Relaxed surfaces of VNi5 (C2/m)

Miller indices refer to the conventional cell with roughly a = 4.3 Å, b = 7.4 Å, c = 4.3 Å, beta = 109.5°. A slab's termination, or an adsorbate's site, needn't be the most stable one. Unless it was free, the lattice is the bulk crystal's, which may come from another functional.

A (13-1) slab (20 Ni and 4 V atoms), relaxed in RPBE:
24
Lattice="5.055 0 0 1.2413 6.5604 0 0 0 20.7639" pbc="T T F"
Ni 1.242 0.698 7.317
Ni 3.785 0.731 7.286
Ni 5.049 2.892 7.336
Ni 1.231 5.077 7.253
Ni 3.768 5.086 7.322
V 2.509 2.923 7.423
Ni 2.535 0.01 9.343
V 5.047 0.006 9.322
Ni 1.266 2.201 9.359
Ni 3.785 2.189 9.358
Ni 2.531 4.385 9.352
Ni 5.058 4.385 9.352
Ni 2.518 1.448 11.405
Ni 5.054 1.46 11.406
Ni 1.249 3.639 11.421
V 3.792 3.643 11.441
Ni 2.494 5.824 11.412
Ni 5.022 5.824 11.412
V 1.274 0.726 13.341
Ni 3.789 0.757 13.428
Ni 2.542 2.951 13.447
Ni 1.257 5.123 13.442
Ni 5.054 2.918 13.478
Ni 3.794 5.132 13.511

A (13-1) slab with C added as an adsorbate (1 C, 20 Ni and 4 V atoms), relaxed in RPBE with the first 12 atoms held:
25
Lattice="5.055 0 0 1.2413 6.5604 0 0 0 20.7639" pbc="T T F"
Ni 3.785 0.731 6.036
Ni 1.231 5.077 6.003
Ni 1.242 0.698 6.067
Ni 5.049 2.892 6.086
Ni 3.768 5.086 6.072
V 2.509 2.923 6.173
Ni 2.535 0.01 8.093
V 5.047 0.006 8.072
Ni 1.266 2.201 8.109
Ni 3.785 2.189 8.108
Ni 2.531 4.385 8.102
Ni 5.058 4.385 8.102
Ni 5.042 5.815 10.132
Ni 2.522 1.435 10.166
Ni 5.056 1.449 10.163
Ni 1.27 3.649 10.159
V 3.804 3.645 10.157
Ni 2.522 5.83 10.205
V 1.271 0.829 12.093
Ni 5.069 2.944 12.205
Ni 2.56 2.976 12.187
Ni 1.312 5.101 12.236
Ni 3.795 0.871 12.251
Ni 3.768 5.182 12.383
C 5.165 5.952 13.215

A (13-1) slab with C added as an adsorbate (1 C, 20 Ni and 4 V atoms), relaxed in RPBE with the first 12 atoms held:
25
Lattice="5.055 0 0 1.2413 6.5604 0 0 0 20.7639" pbc="T T F"
Ni 3.785 0.731 6.036
Ni 1.231 5.077 6.003
Ni 1.242 0.698 6.067
Ni 5.049 2.892 6.086
Ni 3.768 5.086 6.072
V 2.509 2.923 6.173
Ni 2.535 0.01 8.093
V 5.047 0.006 8.072
Ni 1.266 2.201 8.109
Ni 3.785 2.189 8.108
Ni 2.531 4.385 8.102
Ni 5.058 4.385 8.102
Ni 5.041 1.45 10.143
V 3.814 3.636 10.144
Ni 2.511 1.455 10.163
Ni 1.26 3.641 10.167
Ni 2.481 5.823 10.179
Ni 4.995 5.802 10.177
V 1.238 0.788 12.095
Ni 3.777 0.737 12.162
Ni 5.035 2.893 12.202
Ni 2.537 2.901 12.278
Ni 1.225 5.14 12.284
Ni 3.782 5.177 12.378
C 2.467 4.372 13.297

A (13-1) slab with C added as an adsorbate (1 C, 20 Ni and 4 V atoms), relaxed in RPBE with the first 12 atoms held:
25
Lattice="5.055 0 0 1.2413 6.5604 0 0 0 20.7639" pbc="T T F"
Ni 3.785 0.731 6.036
Ni 1.231 5.077 6.003
Ni 1.242 0.698 6.067
Ni 5.049 2.892 6.086
Ni 3.768 5.086 6.072
V 2.509 2.923 6.173
Ni 2.535 0.01 8.093
V 5.047 0.006 8.072
Ni 1.266 2.201 8.109
Ni 3.785 2.189 8.108
Ni 2.531 4.385 8.102
Ni 5.058 4.385 8.102
Ni 5.03 5.82 10.106
Ni 2.505 5.88 10.147
Ni 2.488 1.471 10.179
Ni 5.024 1.502 10.215
Ni 1.327 3.67 10.157
V 3.783 3.677 10.17
Ni 1.273 5.169 12.137
Ni 3.528 0.447 12.202
V 1.075 0.765 12.215
Ni 3.674 4.986 12.185
Ni 5.305 3.123 12.269
Ni 2.802 2.742 12.363
C 4.381 1.789 12.951

A (13-1) slab with O added as an adsorbate (20 Ni, 1 O and 4 V atoms), relaxed in RPBE with the first 12 atoms held:
25
Lattice="5.055 0 0 1.2413 6.5604 0 0 0 20.7639" pbc="T T F"
Ni 3.785 0.731 6.036
Ni 1.231 5.077 6.003
Ni 1.242 0.698 6.067
Ni 5.049 2.892 6.086
Ni 3.768 5.086 6.072
V 2.509 2.923 6.173
Ni 2.535 0.01 8.093
V 5.047 0.006 8.072
Ni 1.266 2.201 8.109
Ni 3.785 2.189 8.108
Ni 2.531 4.385 8.102
Ni 5.058 4.385 8.102
Ni 2.529 5.837 10.132
Ni 5.05 5.863 10.143
Ni 2.507 1.467 10.154
Ni 5.047 1.482 10.169
V 3.788 3.65 10.217
Ni 1.276 3.653 10.161
V 1.211 0.722 12.2
Ni 3.825 0.775 12.246
Ni 5.052 2.997 12.172
Ni 3.798 5.119 12.187
Ni 1.285 5.155 12.16
Ni 2.525 3.009 12.292
O 2.324 1.396 13.383

A (13-1) slab with O added as an adsorbate (20 Ni, 1 O and 4 V atoms), relaxed in RPBE with the first 12 atoms held:
25
Lattice="5.055 0 0 1.2413 6.5604 0 0 0 20.7639" pbc="T T F"
Ni 3.785 0.731 6.036
Ni 1.231 5.077 6.003
Ni 1.242 0.698 6.067
Ni 5.049 2.892 6.086
Ni 3.768 5.086 6.072
V 2.509 2.923 6.173
Ni 2.535 0.01 8.093
V 5.047 0.006 8.072
Ni 1.266 2.201 8.109
Ni 3.785 2.189 8.108
Ni 2.531 4.385 8.102
Ni 5.058 4.385 8.102
Ni 2.561 1.459 10.135
Ni 5.025 5.835 10.15
Ni 5.08 1.459 10.157
Ni 1.247 3.654 10.171
V 3.782 3.659 10.174
Ni 2.495 5.843 10.153
V 1.241 0.709 12.199
Ni 2.46 2.914 12.186
Ni 4.983 2.936 12.171
Ni 3.732 5.061 12.197
Ni 3.684 0.768 12.25
Ni 1.191 5.045 12.263
O 0.096 0.08 13.381

A (13-1) slab with O added as an adsorbate (20 Ni, 1 O and 4 V atoms), relaxed in RPBE with the first 12 atoms held:
25
Lattice="5.055 0 0 1.2413 6.5604 0 0 0 20.7639" pbc="T T F"
Ni 3.785 0.731 6.036
Ni 1.231 5.077 6.003
Ni 1.242 0.698 6.067
Ni 5.049 2.892 6.086
Ni 3.768 5.086 6.072
V 2.509 2.923 6.173
Ni 2.535 0.01 8.093
V 5.047 0.006 8.072
Ni 1.266 2.201 8.109
Ni 3.785 2.189 8.108
Ni 2.531 4.385 8.102
Ni 5.058 4.385 8.102
Ni 1.246 3.638 10.144
Ni 2.512 5.827 10.142
Ni 5.024 5.845 10.125
Ni 2.515 1.462 10.162
Ni 5.053 1.473 10.156
V 3.782 3.647 10.207
Ni 3.803 0.753 12.125
Ni 1.266 5.127 12.135
Ni 2.547 2.973 12.17
Ni 5.044 2.951 12.2
Ni 3.81 5.133 12.221
V 1.258 0.741 12.505
O 1.328 0.943 14.097
